Crystal record: Mo4CoGaS8 (F-43m)

This crystal was modelled from Cr4CoGaS8 (F-43m; itself a constructed crystal) by replacing Cr by Mo.

Method
The geometry is from PBEsol (VASP, 500 eV cutoff) under symmetry constraints. Single-point runs followed with r2SCAN (VASP) and BEEF-vdW (VASP). Values from the machine-learned potential MACE-MPA-0 follow a separate relaxation.

Computing times, on virtual CPUs of a shared Intel Xeon server
Method | k-points | One run
PBEsol (VASP) | 6×6×6 | not given
BEEF-vdW (VASP) | 6×6×6 | not given
r2SCAN (VASP) | 6×6×6 | not given
HSE06 (VASP) | 3×3×3 | not given
MACE-MPA-0 | n/a | under 1 s on 1 CPU
PBEsol+DMFT (w2dynamics) | 6×6×6 | 14 min on 8 CPUs
One run is the wall time to compute the 14-atom cell from scratch, at fixed geometry with those k-points, plus any analysis of its bands, orbitals and charges, which differs between methods. DMFT's k-points and times are for primitive cells, which can have fewer atoms, and one run covers its bands and all the iterations of its loop.

The formation energy's elemental references include the S8 molecule. BEEF-vdW is a GGA with nonlocal correlation for dispersion forces, fitted with surface chemistry in mind. The density of states is a broadened average over interpolated bands, and can be 20% or more from the value at the Fermi level itself. The spins were started parallel, and another order may lie lower.

Structure
data_Mo4CoGaS8
_symmetry_space_group_name_H-M 'F-43m'
_symmetry_Int_Tables_number 216
_cell_length_a 9.805
_cell_length_b 9.805
_cell_length_c 9.805
_cell_angle_alpha 90
_cell_angle_beta 90
_cell_angle_gamma 90
loop_
_atom_site_label
_atom_site_fract_x
_atom_site_fract_y
_atom_site_fract_z
S1 0.1137 0.1137 0.3863
S2 0.1201 0.1201 0.8799
Mo1 0.1466 0.1466 0.6466
Co1 0 0 0
Ga1 0.25 0.25 0.25

Stability
At 0 K, MACE-MPA-0 finds no imaginary vibration at the zone centre.

Properties
Property | Method and value
Formation energy (eV/atom) | PBEsol gives −0.786, MACE-MPA-0 gives −0.675
Spin moment per atom (μB) | PBEsol gives 0.13, r2SCAN gives 0.14, BEEF-vdW gives 0.14
Volume per atom (Å³) | PBEsol gives 16.83, MACE-MPA-0 gives 17.11
Bulk modulus (GPa) | MACE-MPA-0 gives 142
Density of states within 0.4 eV of E_F (states/eV per atom) | PBEsol gives 0.50, r2SCAN gives 0.33, BEEF-vdW gives 0.44

It has no band gap in PBEsol, and the states at the Fermi level are mainly Mo d and Co d. Dynamical mean-field theory (PBEsol+DMFT in w2dynamics; U = 7.3 eV and J = 0.88 eV on Co d; U = 3.2 eV and J = 0.53 eV on Mo d; a static U of 3 eV on S p) describes the paramagnet at 600 K. Such results depend on U and J, and some true Mott insulators stay metals. The paramagnet is a metal whose quasiparticles are damped, so its mass enhancement is rough. It has a mass enhancement of 1.6 and unscreened d moments of up to 0.8 μB.